Relaxed structures: Fm-3m Au(110) on Fm-3m Ba2MgWO6(110)

4 cells of Au(110) on 1 of Ba2MgWO6(110), with [1-10] along [1-10]; the film is strained by −1.8% and −1.8% in the plane and +2.9% along its normal. The learned potential PET-MAD placed the film on the substrate, for up to three pairs of terminations. DFT then relaxed up to 6 Å on each side of the interface, with the rest of the substrate held and the rest of the film rigid, and the same atoms of each slab alone.

The interface (Au32Ba14Mg7O42W7), relaxed in r2SCAN+rVV10:
102
Lattice="5.7104 0 0 0 8.0757 0 0 0 46.08" pbc="T T F"
O 1.409 4.038 7.136
O 4.299 4.038 7.136
W 5.709 4.04 8.239
O 5.707 2.029 8.386
Ba 2.855 2.199 8.421
Ba 2.856 5.879 8.423
O 5.709 6.047 8.383
Mg 5.709 0.002 8.712
O 1.367 4.038 9.793
O 4.342 4.039 9.791
O 1.541 8.074 9.862
O 4.168 8.073 9.861
Ba 0.001 2.101 11.233
Mg 2.855 4.038 11.249
Ba 0 5.977 11.235
W 2.856 0.001 11.293
O 2.855 1.92 11.273
O 2.853 6.156 11.276
O 1.49 0 12.63
O 4.22 0 12.63
O 1.365 4.038 12.756
O 4.346 4.038 12.756
Mg 0 0 14.121
Ba 2.855 2.019 14.121
O 0 2.108 14.121
W 0 4.038 14.121
O 0 5.968 14.121
Ba 2.855 6.057 14.121
O 1.365 4.038 15.485
O 4.346 4.038 15.485
O 1.49 0 15.611
O 4.22 0 15.611
W 2.855 0 16.976
O 2.855 1.93 16.976
Ba 0 2.019 16.976
Mg 2.855 4.038 16.976
Ba 0 6.057 16.976
O 2.855 6.146 16.976
O 1.49 0 18.341
O 4.22 0 18.341
O 1.365 4.038 18.466
O 4.346 4.038 18.466
Mg 0 0 19.831
Ba 2.855 2.019 19.831
O 0 2.108 19.831
W 0 4.038 19.831
O 0 5.968 19.831
Ba 2.855 6.057 19.831
O 1.365 4.038 21.196
O 4.346 4.038 21.196
O 1.486 0 21.365
O 4.223 0 21.365
W 2.854 0 22.718
O 2.854 1.92 22.707
Ba 5.709 2.035 22.689
Mg 2.854 4.038 22.689
Ba 5.709 6.041 22.689
O 2.854 6.156 22.707
O 1.521 0 24.126
O 4.186 0 24.127
O 1.373 4.038 24.125
O 4.334 4.038 24.124
Mg 5.709 0 25.419
O 5.708 2.089 25.456
W 5.708 4.038 25.501
O 5.708 5.987 25.456
Ba 2.853 2.094 25.625
Ba 2.853 5.981 25.624
O 1.399 4.038 26.752
O 4.308 4.038 26.752
Au 1.394 8.074 28.245
Au 4.285 8.074 28.247
Au 1.414 4.035 28.88
Au 4.265 4.035 28.879
Au 2.838 1.85 29.932
Au 2.838 6.22 29.931
Au 5.694 1.872 29.961
Au 5.694 6.199 29.96
Au 1.408 4.035 31.549
Au 4.256 4.035 31.549
Au 1.408 8.072 31.535
Au 4.264 8.072 31.535
Au 2.833 2.014 32.997
Au 5.688 2.016 33.002
Au 2.833 6.055 32.997
Au 5.688 6.053 33.001
Au 1.406 4.035 34.495
Au 4.261 4.035 34.495
Au 1.406 8.072 34.495
Au 4.261 8.072 34.495
Au 2.84 2.015 35.969
Au 5.695 2.015 35.969
Au 2.84 6.053 35.969
Au 5.695 6.053 35.969
Au 1.413 4.032 37.559
Au 4.268 4.032 37.559
Au 1.413 8.069 37.559
Au 4.268 8.069 37.559
Au 2.843 2.013 38.904
Au 5.698 2.013 38.904
Au 2.843 6.051 38.904
Au 5.698 6.051 38.904

The strained slab of Fm-3m Au(110) alone (Au32), relaxed in r2SCAN+rVV10:
32
Lattice="5.7104 0 0 0 8.0757 0 0 0 24" pbc="T T F"
Au 1.399 4.034 6.878
Au 4.254 4.034 6.878
Au 1.399 8.072 6.878
Au 4.254 8.072 6.878
Au 2.826 2.015 8.215
Au 5.681 2.015 8.215
Au 2.826 6.053 8.215
Au 5.681 6.053 8.215
Au 1.396 4.034 9.792
Au 4.252 4.034 9.792
Au 1.396 8.072 9.792
Au 4.252 8.072 9.792
Au 2.823 2.015 11.243
Au 5.678 2.015 11.243
Au 2.823 6.053 11.243
Au 5.678 6.053 11.243
Au 1.395 4.034 12.76
Au 4.25 4.034 12.76
Au 1.395 8.072 12.76
Au 4.25 8.072 12.76
Au 2.828 2.014 14.235
Au 5.684 2.014 14.235
Au 2.828 6.052 14.235
Au 5.684 6.052 14.235
Au 1.401 4.032 15.825
Au 4.257 4.032 15.825
Au 1.401 8.069 15.825
Au 4.257 8.069 15.825
Au 2.831 2.013 17.17
Au 5.687 2.013 17.17
Au 2.831 6.051 17.17
Au 5.687 6.051 17.17
